Relaxed structures from a DFT study of HfCp2Cl2 adsorbed on bare β-Mo2N(001)

They can include metastable forms and reference structures, such as a clean host or a free molecule. Learned potentials proposed many of the starting structures, and made any amorphous part.

A slab (C10Cl2H10HfMo64N32), relaxed in r2SCAN+rVV10 with the first 48 atoms held:
119
Lattice="12.0144 0 0 0 12.0144 0 0 0 27" pbc="T T F"
Mo 3.004 0 5
Mo 9.011 0 5
Mo 0 3.004 5
Mo 6.007 3.004 5
Mo 3.004 6.007 5
Mo 9.011 6.007 5
Mo 0 9.011 5
Mo 6.007 9.011 5
N 4.505 1.502 5.111
N 10.513 1.502 5.111
N 1.502 4.505 5.111
N 7.509 4.505 5.111
N 4.505 7.509 5.111
N 10.513 7.509 5.111
N 1.502 10.513 5.111
N 7.509 10.513 5.111
Mo 0 0 5.221
Mo 6.007 0 5.221
Mo 3.004 3.004 5.221
Mo 9.011 3.004 5.221
Mo 0 6.007 5.221
Mo 6.007 6.007 5.221
Mo 3.004 9.011 5.221
Mo 9.011 9.011 5.221
Mo 1.502 1.502 6.975
Mo 7.509 1.502 6.975
Mo 4.505 4.505 6.975
Mo 10.513 4.505 6.975
Mo 1.502 7.509 6.975
Mo 7.509 7.509 6.975
Mo 4.505 10.513 6.975
Mo 10.513 10.513 6.975
N 3.004 0 7.085
N 9.011 0 7.085
N 0 3.004 7.085
N 6.007 3.004 7.085
N 3.004 6.007 7.085
N 9.011 6.007 7.085
N 0 9.011 7.085
N 6.007 9.011 7.085
Mo 4.505 1.502 7.196
Mo 10.513 1.502 7.196
Mo 1.502 4.505 7.196
Mo 7.509 4.505 7.196
Mo 4.505 7.509 7.196
Mo 10.513 7.509 7.196
Mo 1.502 10.513 7.196
Mo 7.509 10.513 7.196
N 1.507 1.514 9.071
N 7.509 1.502 9.085
N 4.502 4.51 9.054
N 10.525 4.51 9.071
N 1.506 7.505 9.055
N 7.497 7.504 9.071
N 4.5 10.501 9.071
N 10.512 10.513 9.085
Mo 0 0.014 9.185
Mo 3.019 3.034 9.169
Mo 9.025 3.003 9.185
Mo 0.03 6.023 9.169
Mo 5.978 5.992 9.17
Mo 2.989 8.982 9.17
Mo 8.996 9.011 9.184
Mo 6.008 12 9.184
Mo 3.004 0.001 9.297
Mo 9.01 0 9.306
Mo 6.008 3.002 9.304
Mo 12.01 2.999 9.301
Mo 3.005 6.009 9.31
Mo 9.012 6.007 9.297
Mo -0.001 9.012 9.304
Mo 6.011 9.014 9.302
Mo 4.502 1.479 10.955
Mo 10.504 1.493 10.954
Mo 1.486 4.49 11.045
Mo 7.531 4.508 10.955
Mo 4.518 7.521 11.044
Mo 10.491 7.506 10.955
Mo 1.505 10.535 10.956
Mo 7.516 10.519 10.954
Mo 1.474 1.44 11.057
Mo 7.495 1.515 11.068
Mo 4.481 4.53 11.124
Mo 10.451 4.478 11.057
Mo 1.528 7.486 11.123
Mo 7.573 7.536 11.057
Mo 10.527 10.499 11.068
Mo 4.533 10.576 11.057
N 3.009 2.936 11.269
N 6.075 6.003 11.27
N 11.947 6.014 11.269
N 3.001 9.079 11.272
N 6.037 0.005 11.392
N 9.006 2.975 11.392
N 9.017 9.04 11.392
N 11.986 12.01 11.393
H 5.353 3.682 12.841
H 0.688 8.365 12.842
Cl 1.049 4.057 13.426
Cl 4.891 7.887 13.444
C 4.781 4.213 13.64
C 1.217 7.79 13.641
Hf 2.986 5.989 13.754
H 3.147 2.769 14.055
H 11.781 6.161 14.052
H 6.197 5.835 14.187
H 2.844 9.198 14.191
C 3.738 3.603 14.39
C 0.602 6.748 14.389
C 5.351 5.228 14.459
C 2.233 8.355 14.461
C 3.581 4.316 15.584
C 4.588 5.328 15.627
C 1.314 6.587 15.583
C 2.329 7.589 15.628
H 1.105 5.856 16.349
H 2.85 4.112 16.35
H 4.758 6.022 16.436
H 3.024 7.755 16.437

A slab (C10Cl2H10HfMo64N32), relaxed in r2SCAN+rVV10 with the first 48 atoms held:
119
Lattice="12.0144 0 0 0 12.0144 0 0 0 27" pbc="T T F"
Mo 3.004 0 5
Mo 9.011 0 5
Mo 0 3.004 5
Mo 6.007 3.004 5
Mo 3.004 6.007 5
Mo 9.011 6.007 5
Mo 0 9.011 5
Mo 6.007 9.011 5
N 4.505 1.502 5.111
N 10.513 1.502 5.111
N 1.502 4.505 5.111
N 7.509 4.505 5.111
N 4.505 7.509 5.111
N 10.513 7.509 5.111
N 1.502 10.513 5.111
N 7.509 10.513 5.111
Mo 0 0 5.221
Mo 6.007 0 5.221
Mo 3.004 3.004 5.221
Mo 9.011 3.004 5.221
Mo 0 6.007 5.221
Mo 6.007 6.007 5.221
Mo 3.004 9.011 5.221
Mo 9.011 9.011 5.221
Mo 1.502 1.502 6.975
Mo 7.509 1.502 6.975
Mo 4.505 4.505 6.975
Mo 10.513 4.505 6.975
Mo 1.502 7.509 6.975
Mo 7.509 7.509 6.975
Mo 4.505 10.513 6.975
Mo 10.513 10.513 6.975
N 3.004 0 7.085
N 9.011 0 7.085
N 0 3.004 7.085
N 6.007 3.004 7.085
N 3.004 6.007 7.085
N 9.011 6.007 7.085
N 0 9.011 7.085
N 6.007 9.011 7.085
Mo 4.505 1.502 7.196
Mo 10.513 1.502 7.196
Mo 1.502 4.505 7.196
Mo 7.509 4.505 7.196
Mo 4.505 7.509 7.196
Mo 10.513 7.509 7.196
Mo 1.502 10.513 7.196
Mo 7.509 10.513 7.196
N 1.514 1.508 9.074
N 7.505 1.506 9.078
N 4.509 4.502 9.057
N 10.505 4.505 9.071
N 1.502 7.509 9.082
N 7.503 7.496 9.073
N 4.505 10.52 9.07
N 10.515 10.51 9.086
Mo 0.015 -0.001 9.183
Mo 6.009 0.016 9.168
Mo 3.033 3.015 9.178
Mo 8.994 3.001 9.172
Mo 5.996 5.979 9.173
Mo 12.006 6.009 9.183
Mo 3.001 9.02 9.183
Mo 9.011 8.995 9.183
Mo 3.004 0.003 9.308
Mo 0 3.005 9.298
Mo 6 3.01 9.299
Mo 3.001 6.008 9.301
Mo 9.007 6.005 9.308
Mo 0 9.011 9.306
Mo 6.004 9.009 9.298
Mo 9.013 12.012 9.298
Mo 4.508 1.494 11.042
Mo 10.518 1.49 10.963
Mo 1.48 4.502 10.961
Mo 7.513 4.504 11.042
Mo 4.508 7.528 10.96
Mo 10.518 7.511 10.959
Mo 1.499 10.507 10.959
Mo 7.52 10.505 10.961
Mo 1.431 1.482 11.06
Mo 7.483 1.528 11.076
Mo 4.501 4.503 11.128
Mo 10.551 4.513 11.057
Mo 1.511 7.498 11.066
Mo 7.528 7.58 11.06
Mo 4.497 10.471 11.056
Mo 10.498 10.527 11.07
N 2.942 2.998 11.285
N 9.062 2.978 11.296
N 6.008 6.066 11.278
N 6.033 11.96 11.289
N 12.011 6.023 11.382
N 2.987 9.012 11.382
N 9.039 9.016 11.39
N 12.008 11.986 11.39
H 3.665 5.357 12.805
Cl 4.213 1.157 13.466
Cl 7.824 4.81 13.468
H 7.118 0.123 13.688
C 4.173 4.826 13.655
H 8.946 2.088 13.769
Hf 5.912 3.083 14.049
H 2.712 3.213 14.11
H 5.774 6.276 14.186
C 7.187 0.904 14.434
C 3.518 3.84 14.449
C 8.149 1.929 14.482
C 5.141 5.459 14.489
C 6.311 1.074 15.539
C 7.868 2.743 15.609
C 4.156 3.782 15.694
C 5.166 4.793 15.719
H 5.47 0.446 15.778
H 8.422 3.616 15.909
C 6.75 2.195 16.271
H 3.91 3.106 16.498
H 5.819 5.019 16.548
H 6.306 2.568 17.18

A slab (C10Cl2H10HfMo64N32), relaxed in r2SCAN+rVV10 with the first 48 atoms held:
119
Lattice="12.0144 0 0 0 12.0144 0 0 0 27" pbc="T T F"
Mo 3.004 0 5
Mo 9.011 0 5
Mo 0 3.004 5
Mo 6.007 3.004 5
Mo 3.004 6.007 5
Mo 9.011 6.007 5
Mo 0 9.011 5
Mo 6.007 9.011 5
N 4.505 1.502 5.111
N 10.513 1.502 5.111
N 1.502 4.505 5.111
N 7.509 4.505 5.111
N 4.505 7.509 5.111
N 10.513 7.509 5.111
N 1.502 10.513 5.111
N 7.509 10.513 5.111
Mo 0 0 5.221
Mo 6.007 0 5.221
Mo 3.004 3.004 5.221
Mo 9.011 3.004 5.221
Mo 0 6.007 5.221
Mo 6.007 6.007 5.221
Mo 3.004 9.011 5.221
Mo 9.011 9.011 5.221
Mo 1.502 1.502 6.975
Mo 7.509 1.502 6.975
Mo 4.505 4.505 6.975
Mo 10.513 4.505 6.975
Mo 1.502 7.509 6.975
Mo 7.509 7.509 6.975
Mo 4.505 10.513 6.975
Mo 10.513 10.513 6.975
N 3.004 0 7.085
N 9.011 0 7.085
N 0 3.004 7.085
N 6.007 3.004 7.085
N 3.004 6.007 7.085
N 9.011 6.007 7.085
N 0 9.011 7.085
N 6.007 9.011 7.085
Mo 4.505 1.502 7.196
Mo 10.513 1.502 7.196
Mo 1.502 4.505 7.196
Mo 7.509 4.505 7.196
Mo 4.505 7.509 7.196
Mo 10.513 7.509 7.196
Mo 1.502 10.513 7.196
Mo 7.509 10.513 7.196
N 4.498 4.506 9.04
N 1.51 7.504 9.046
N 1.5 1.517 9.07
N 7.51 1.488 9.082
N 10.526 4.51 9.081
N 7.502 7.509 9.066
Mo 3.002 8.998 9.103
N 4.49 10.501 9.072
N 10.514 10.514 9.085
Mo 12.008 0.02 9.187
Mo 3.008 3.039 9.169
Mo 9.022 3.002 9.183
Mo 0.044 6.027 9.196
Mo 5.982 5.995 9.156
Mo 8.989 9.038 9.194
Mo 6.004 11.973 9.188
Mo 9.025 0.011 9.311
Mo 6.012 3.002 9.294
Mo 11.998 2.989 9.303
Mo 3.043 6.043 9.311
Mo 9.008 6.009 9.296
Mo 0.004 9.012 9.298
Mo 6.044 9.039 9.276
Mo 3.009 12.011 9.297
Mo 4.482 1.488 10.948
Mo 10.508 1.498 10.959
Mo 7.523 4.509 10.953
Mo 4.424 7.447 11.04
Mo 10.486 7.507 10.956
Mo 1.512 10.514 10.951
Mo 7.457 10.466 11.016
Mo 1.502 1.431 11.056
Mo 7.521 1.567 11.061
Mo 1.496 4.488 11.062
Mo 4.521 4.532 11.112
Mo 10.466 4.501 11.064
Mo 1.482 7.46 11.117
Mo 7.574 7.537 11.052
Mo 10.565 10.494 11.067
Mo 4.669 10.562 11.104
N 3.016 9.061 11.18
N 6.06 0.113 11.336
N 3.011 2.958 11.274
N 6.065 6.042 11.263
N 11.938 6.006 11.313
N 12.003 0.005 11.396
N 9.029 3.008 11.398
N 9.044 9.038 11.371
H 5.489 3.861 12.777
H 0.818 8.437 12.783
Cl 6.085 9.721 13.115
Cl 1.184 4.188 13.505
C 4.902 4.447 13.537
C 1.448 7.884 13.534
H 3.306 9.146 13.638
Hf 2.994 5.99 13.658
H 6.129 6.314 13.768
C 2.66 8.417 14.099
C 5.397 5.637 14.177
H 3.505 2.879 14.253
C 4.032 3.799 14.45
H 11.945 6.501 14.385
C 0.854 7.044 14.514
C 4.789 5.715 15.437
C 2.809 7.857 15.373
C 3.913 4.602 15.592
C 1.711 6.982 15.62
H 3.608 8.082 16.059
H 4.974 6.476 16.175
H 3.299 4.39 16.454
H 1.548 6.403 16.517

A slab (C10Cl2H10HfMo64N32), relaxed in r2SCAN+rVV10 with the first 48 atoms held:
119
Lattice="12.0144 0 0 0 12.0144 0 0 0 27" pbc="T T F"
Mo 3.004 0 5
Mo 9.011 0 5
Mo 0 3.004 5
Mo 6.007 3.004 5
Mo 3.004 6.007 5
Mo 9.011 6.007 5
Mo 0 9.011 5
Mo 6.007 9.011 5
N 4.505 1.502 5.111
N 10.513 1.502 5.111
N 1.502 4.505 5.111
N 7.509 4.505 5.111
N 4.505 7.509 5.111
N 10.513 7.509 5.111
N 1.502 10.513 5.111
N 7.509 10.513 5.111
Mo 0 0 5.221
Mo 6.007 0 5.221
Mo 3.004 3.004 5.221
Mo 9.011 3.004 5.221
Mo 0 6.007 5.221
Mo 6.007 6.007 5.221
Mo 3.004 9.011 5.221
Mo 9.011 9.011 5.221
Mo 1.502 1.502 6.975
Mo 7.509 1.502 6.975
Mo 4.505 4.505 6.975
Mo 10.513 4.505 6.975
Mo 1.502 7.509 6.975
Mo 7.509 7.509 6.975
Mo 4.505 10.513 6.975
Mo 10.513 10.513 6.975
N 3.004 0 7.085
N 9.011 0 7.085
N 0 3.004 7.085
N 6.007 3.004 7.085
N 3.004 6.007 7.085
N 9.011 6.007 7.085
N 0 9.011 7.085
N 6.007 9.011 7.085
Mo 4.505 1.502 7.196
Mo 10.513 1.502 7.196
Mo 1.502 4.505 7.196
Mo 7.509 4.505 7.196
Mo 4.505 7.509 7.196
Mo 10.513 7.509 7.196
Mo 1.502 10.513 7.196
Mo 7.509 10.513 7.196
N 1.492 1.508 9.058
N 7.507 1.491 9.071
Mo 3.007 3.009 9.137
N 4.524 4.516 9.057
N 10.514 4.506 9.077
N 1.514 7.511 9.068
N 7.507 7.513 9.054
N 4.505 10.517 9.076
N 10.504 10.505 9.069
Mo 5.983 0.001 9.191
Mo 12.004 0.017 9.185
Mo 9.002 3.004 9.178
Mo 0 6.022 9.18
Mo 6.02 6.034 9.184
Mo 3.022 9.022 9.169
Mo 8.984 9.005 9.176
Mo 3.014 0.008 9.287
Mo 9.037 0.018 9.303
Mo 0.008 2.992 9.305
Mo 6.022 3.009 9.294
Mo 2.986 5.98 9.294
Mo 9.015 5.993 9.307
Mo 0.011 9.015 9.295
Mo 6.014 9.007 9.296
Mo 4.425 1.46 11.011
Mo 10.501 1.499 10.97
Mo 1.495 4.524 10.952
Mo 4.501 4.474 11.036
Mo 7.509 4.495 10.965
Mo 10.517 7.514 10.959
Mo 1.492 10.503 10.952
Mo 1.597 1.412 11.096
Mo 7.547 1.538 11.053
Mo 10.517 4.503 11.059
Mo 1.457 7.456 11.052
Mo 4.501 7.521 11.051
Mo 7.491 7.523 11.135
Mo 4.605 10.441 11.109
Mo 7.505 10.504 11.058
Mo 10.578 10.527 11.052
N 6.002 0.054 11.29
N 2.963 3.061 11.263
N 6.009 5.952 11.296
N 2.946 9.037 11.27
N 9.072 9.012 11.282
N 12.011 0.03 11.357
N 9.027 3.018 11.385
N 11.987 5.995 11.389
H 3.549 6.853 12.739
H 8.221 11.444 12.747
Cl 3.03 0.711 13.128
Cl 7.893 7.126 13.546
C 4.144 7.433 13.498
C 7.63 10.868 13.509
H 5.768 0.092 13.728
Hf 6.089 8.944 13.658
H 2.938 9.314 13.733
C 3.667 8.63 14.138
C 6.437 11.368 14.138
H 5.522 5.849 14.218
H 9.186 9.465 14.246
C 5.006 6.776 14.412
C 8.266 9.996 14.43
C 4.274 8.701 15.399
C 6.343 10.762 15.397
C 5.135 7.576 15.557
C 7.453 9.883 15.567
H 4.093 9.465 16.135
H 5.574 10.958 16.124
H 5.742 7.354 16.421
H 7.655 9.273 16.435

A slab (C10Cl2H10HfMo64N32), relaxed in r2SCAN+rVV10 with the first 48 atoms held:
119
Lattice="12.0144 0 0 0 12.0144 0 0 0 27" pbc="T T F"
Mo 3.004 0 5
Mo 9.011 0 5
Mo 0 3.004 5
Mo 6.007 3.004 5
Mo 3.004 6.007 5
Mo 9.011 6.007 5
Mo 0 9.011 5
Mo 6.007 9.011 5
N 4.505 1.502 5.111
N 10.513 1.502 5.111
N 1.502 4.505 5.111
N 7.509 4.505 5.111
N 4.505 7.509 5.111
N 10.513 7.509 5.111
N 1.502 10.513 5.111
N 7.509 10.513 5.111
Mo 0 0 5.221
Mo 6.007 0 5.221
Mo 3.004 3.004 5.221
Mo 9.011 3.004 5.221
Mo 0 6.007 5.221
Mo 6.007 6.007 5.221
Mo 3.004 9.011 5.221
Mo 9.011 9.011 5.221
Mo 1.502 1.502 6.975
Mo 7.509 1.502 6.975
Mo 4.505 4.505 6.975
Mo 10.513 4.505 6.975
Mo 1.502 7.509 6.975
Mo 7.509 7.509 6.975
Mo 4.505 10.513 6.975
Mo 10.513 10.513 6.975
N 3.004 0 7.085
N 9.011 0 7.085
N 0 3.004 7.085
N 6.007 3.004 7.085
N 3.004 6.007 7.085
N 9.011 6.007 7.085
N 0 9.011 7.085
N 6.007 9.011 7.085
Mo 4.505 1.502 7.196
Mo 10.513 1.502 7.196
Mo 1.502 4.505 7.196
Mo 7.509 4.505 7.196
Mo 4.505 7.509 7.196
Mo 10.513 7.509 7.196
Mo 1.502 10.513 7.196
Mo 7.509 10.513 7.196
N 1.504 1.496 9.041
N 4.5 10.52 9.044
N 7.497 1.486 9.072
Mo 2.994 2.981 9.147
N 4.506 4.499 9.063
N 10.499 4.506 9.083
N 1.507 7.523 9.082
N 7.51 7.509 9.084
N 10.529 10.511 9.072
Mo 5.994 12.013 9.103
Mo 0.039 0.006 9.175
Mo 8.97 3 9.189
Mo -0.001 6.019 9.183
Mo 6.034 5.983 9.194
Mo 9.03 9.003 9.187
Mo 3.023 9.056 9.196
Mo 3.04 0.04 9.311
Mo 9.008 0.005 9.297
Mo 6.037 3.039 9.274
Mo 12.013 3.007 9.295
Mo 3.005 6.003 9.296
Mo 9.022 6.021 9.311
Mo 6.01 9.015 9.297
Mo 12.001 8.994 9.304
Mo 4.445 1.419 11.04
Mo 10.498 1.48 10.95
Mo 1.506 4.516 10.953
Mo 7.462 4.454 11.016
Mo 4.503 7.481 10.955
Mo 10.509 7.505 10.959
Mo 7.513 10.524 10.95
Mo 1.52 1.506 11.113
Mo 7.557 1.665 11.104
Mo 10.578 4.518 11.062
Mo 4.536 4.57 11.051
Mo 1.498 7.459 11.064
Mo 7.493 7.562 11.066
Mo 1.486 10.506 11.064
Mo 4.46 10.491 11.115
Mo 10.444 10.515 11.057
N 6.059 0.013 11.181
N 3.034 3.057 11.248
N 11.965 0.006 11.284
N 9.123 3.057 11.337
N 3.002 8.934 11.313
N 0.005 6.024 11.399
N 6.035 6.041 11.37
N 9.018 9 11.396
H 0.875 2.46 12.802
H 5.461 9.814 12.754
Cl 6.707 3.078 13.113
Cl 1.181 10.214 13.509
C 4.898 10.425 13.517
C 1.49 1.89 13.551
H 6.168 0.257 13.69
H 3.368 3.117 13.688
Hf 3.018 11.989 13.658
C 2.706 2.393 14.135
C 5.432 11.615 14.125
H 3.492 8.893 14.296
H 11.958 0.52 14.365
C 0.874 1.045 14.511
C 4.041 9.806 14.464
C 2.833 1.812 15.402
C 4.856 11.726 15.396
C 1.72 0.95 15.624
C 3.966 10.629 15.595
H 5.076 0.482 16.115
H 3.626 2.013 16.102
H 1.539 0.359 16.51
H 3.372 10.444 16.477

A slab (C10Cl2H10HfMo64N32), relaxed in rev-vdW-DF2 with the first 48 atoms held:
119
Lattice="12.0456 0 0 0 12.0456 0 0 0 27.0702" pbc="T T F"
Mo 3.012 0 5.013
Mo 9.034 0 5.013
Mo 0 3.012 5.013
Mo 6.023 3.012 5.013
Mo 3.012 6.023 5.013
Mo 9.034 6.023 5.013
Mo 0 9.034 5.013
Mo 6.023 9.034 5.013
N 4.517 1.506 5.124
N 10.54 1.506 5.124
N 1.506 4.517 5.124
N 7.529 4.517 5.124
N 4.517 7.529 5.124
N 10.54 7.529 5.124
N 1.506 10.54 5.124
N 7.529 10.54 5.124
Mo 0 0 5.235
Mo 6.023 0 5.235
Mo 3.012 3.012 5.235
Mo 9.034 3.012 5.235
Mo 0 6.023 5.235
Mo 6.023 6.023 5.235
Mo 3.012 9.034 5.235
Mo 9.034 9.034 5.235
Mo 1.506 1.506 6.993
Mo 7.529 1.506 6.993
Mo 4.517 4.517 6.993
Mo 10.54 4.517 6.993
Mo 1.506 7.529 6.993
Mo 7.529 7.529 6.993
Mo 4.517 10.54 6.993
Mo 10.54 10.54 6.993
N 3.012 0 7.103
N 9.034 0 7.103
N 0 3.012 7.103
N 6.023 3.012 7.103
N 3.012 6.023 7.103
N 9.034 6.023 7.103
N 0 9.034 7.103
N 6.023 9.034 7.103
Mo 4.517 1.506 7.215
Mo 10.54 1.506 7.215
Mo 1.506 4.517 7.215
Mo 7.529 4.517 7.215
Mo 4.517 7.529 7.215
Mo 10.54 7.529 7.215
Mo 1.506 10.54 7.215
Mo 7.529 10.54 7.215
N 1.505 1.518 9.097
N 7.533 1.499 9.105
N 4.514 4.519 9.068
N 10.551 4.522 9.104
N 1.513 7.524 9.071
N 7.527 7.53 9.09
N 4.508 10.533 9.089
N 10.543 10.541 9.109
Mo 12.041 0.013 9.206
Mo 3.015 3.045 9.2
Mo 9.042 3.012 9.204
Mo 0.037 6.037 9.213
Mo 6.003 6.014 9.183
Mo 3.009 9.025 9.159
Mo 9.015 9.06 9.216
Mo 6.024 12.015 9.201
Mo 9.048 0.01 9.325
Mo 6.02 3.006 9.316
Mo 12.033 3.001 9.318
Mo 9.03 6.025 9.317
Mo 3.044 6.052 9.326
Mo 0.005 9.034 9.319
Mo 6.052 9.053 9.291
Mo 3.017 12.041 9.318
Mo 4.501 1.491 10.991
Mo 10.535 1.501 10.997
Mo 7.543 4.517 10.993
Mo 10.515 7.526 10.998
Mo 1.511 10.551 10.996
Mo 1.501 1.448 11.088
Mo 7.541 1.556 11.093
Mo 1.497 4.505 11.098
Mo 4.516 4.533 11.145
Mo 10.494 4.506 11.094
Mo 1.501 7.493 11.149
Mo 4.446 7.469 11.074
Mo 7.576 7.553 11.085
Mo 4.657 10.548 11.131
Mo 7.478 10.495 11.052
Mo 10.581 10.527 11.099
N 3.019 9.083 11.244
N 6.056 0.087 11.339
N 3.014 2.965 11.311
N 6.07 6.044 11.29
N 11.98 6.025 11.328
N 12.033 0.008 11.413
N 9.047 3.01 11.416
N 9.06 9.054 11.387
H 5.493 3.857 12.816
H 0.809 8.484 12.805
Cl 6.097 9.727 13.128
Cl 1.171 4.181 13.535
C 4.89 4.461 13.566
C 1.427 7.897 13.557
Hf 2.969 5.991 13.699
H 3.296 9.154 13.734
H 6.122 6.341 13.78
C 5.385 5.662 14.199
C 2.63 8.415 14.168
H 3.501 2.879 14.31
H 11.915 6.502 14.343
C 4.025 3.813 14.495
C 0.8 7.039 14.508
C 2.738 7.832 15.442
C 4.784 5.747 15.467
C 3.911 4.626 15.638
C 1.628 6.952 15.642
H 4.978 6.518 16.204
H 3.518 8.046 16.165
H 3.304 4.415 16.515
H 1.434 6.356 16.53

A slab (C10Cl2H10HfMo64N32), relaxed in vdW-DF2 with the first 48 atoms held:
119
Lattice="12.3616 0 0 0 12.3616 0 0 0 27.7803" pbc="T T F"
Mo 3.091 0 5.144
Mo 9.271 0 5.144
Mo 0 3.091 5.144
Mo 6.181 3.091 5.144
Mo 3.091 6.181 5.144
Mo 9.271 6.181 5.144
Mo 0 9.271 5.144
Mo 6.181 9.271 5.144
N 4.635 1.545 5.259
N 10.817 1.545 5.259
N 1.545 4.635 5.259
N 7.726 4.635 5.259
N 4.635 7.726 5.259
N 10.817 7.726 5.259
N 1.545 10.817 5.259
N 7.726 10.817 5.259
Mo 0 0 5.372
Mo 6.181 0 5.372
Mo 3.091 3.091 5.372
Mo 9.271 3.091 5.372
Mo 0 6.181 5.372
Mo 6.181 6.181 5.372
Mo 3.091 9.271 5.372
Mo 9.271 9.271 5.372
Mo 1.545 1.545 7.177
Mo 7.726 1.545 7.177
Mo 4.635 4.635 7.177
Mo 10.817 4.635 7.177
Mo 1.545 7.726 7.177
Mo 7.726 7.726 7.177
Mo 4.635 10.817 7.177
Mo 10.817 10.817 7.177
N 3.091 0 7.29
N 9.271 0 7.29
N 0 3.091 7.29
N 6.181 3.091 7.29
N 3.091 6.181 7.29
N 9.271 6.181 7.29
N 0 9.271 7.29
N 6.181 9.271 7.29
Mo 4.635 1.545 7.404
Mo 10.817 1.545 7.404
Mo 1.545 4.635 7.404
Mo 7.726 4.635 7.404
Mo 4.635 7.726 7.404
Mo 10.817 7.726 7.404
Mo 1.545 10.817 7.404
Mo 7.726 10.817 7.404
N 4.63 4.64 9.348
N 1.552 7.721 9.349
N 7.728 1.543 9.363
N 1.546 1.556 9.358
N 10.828 4.635 9.355
N 7.715 7.726 9.355
N 4.634 10.806 9.359
N 10.814 10.818 9.363
Mo 12.36 0.009 9.455
Mo 3.081 3.109 9.464
Mo 9.281 3.087 9.456
Mo 0.02 6.171 9.453
Mo 6.164 6.19 9.453
Mo 3.099 9.253 9.466
Mo 9.261 9.274 9.456
Mo 6.183 12.352 9.455
Mo 3.09 -0.001 9.61
Mo 9.272 0 9.618
Mo 0.006 3.095 9.627
Mo 6.182 3.085 9.604
Mo 3.092 6.182 9.595
Mo 9.271 6.18 9.607
Mo -0.001 9.275 9.605
Mo 6.173 9.264 9.629
Mo 4.641 1.539 11.318
Mo 10.815 1.543 11.316
Mo 7.731 4.631 11.313
Mo 10.812 7.73 11.312
Mo 1.538 10.819 11.319
Mo 7.726 10.818 11.316
Mo 1.537 1.493 11.407
Mo 7.713 1.557 11.412
Mo 1.551 4.645 11.394
Mo 4.635 4.628 11.401
Mo 10.759 4.625 11.404
Mo 1.546 7.733 11.402
Mo 4.63 7.712 11.393
Mo 7.785 7.736 11.405
Mo 10.828 10.804 11.413
Mo 4.642 10.866 11.408
N 3.111 3.044 11.649
N 6.227 6.16 11.629
N 12.316 6.201 11.628
N 6.197 0.001 11.707
N 9.267 3.071 11.709
N 3.072 9.315 11.652
N 9.275 9.291 11.708
N 12.344 12.359 11.707
Cl 1.336 4.47 14.008
Cl 4.8 7.829 14.02
H 5.868 4.627 14.125
H 0.34 7.794 14.121
H 3.795 2.984 14.581
H 2.448 9.336 14.74
C 5.218 4.645 14.989
Hf 3.069 6.142 15.007
C 0.963 7.7 14.999
C 4.14 3.762 15.243
C 2.056 8.533 15.343
C 5.328 5.543 16.097
H 0.021 5.989 16.092
C 0.782 6.751 16.054
H 6.059 6.327 16.202
C 3.551 4.125 16.488
C 2.591 8.08 16.581
H 2.705 3.643 16.952
C 4.309 5.213 17.026
C 1.779 6.989 17.031
H 3.432 8.508 17.104
H 4.154 5.685 17.983
H 1.884 6.458 17.963
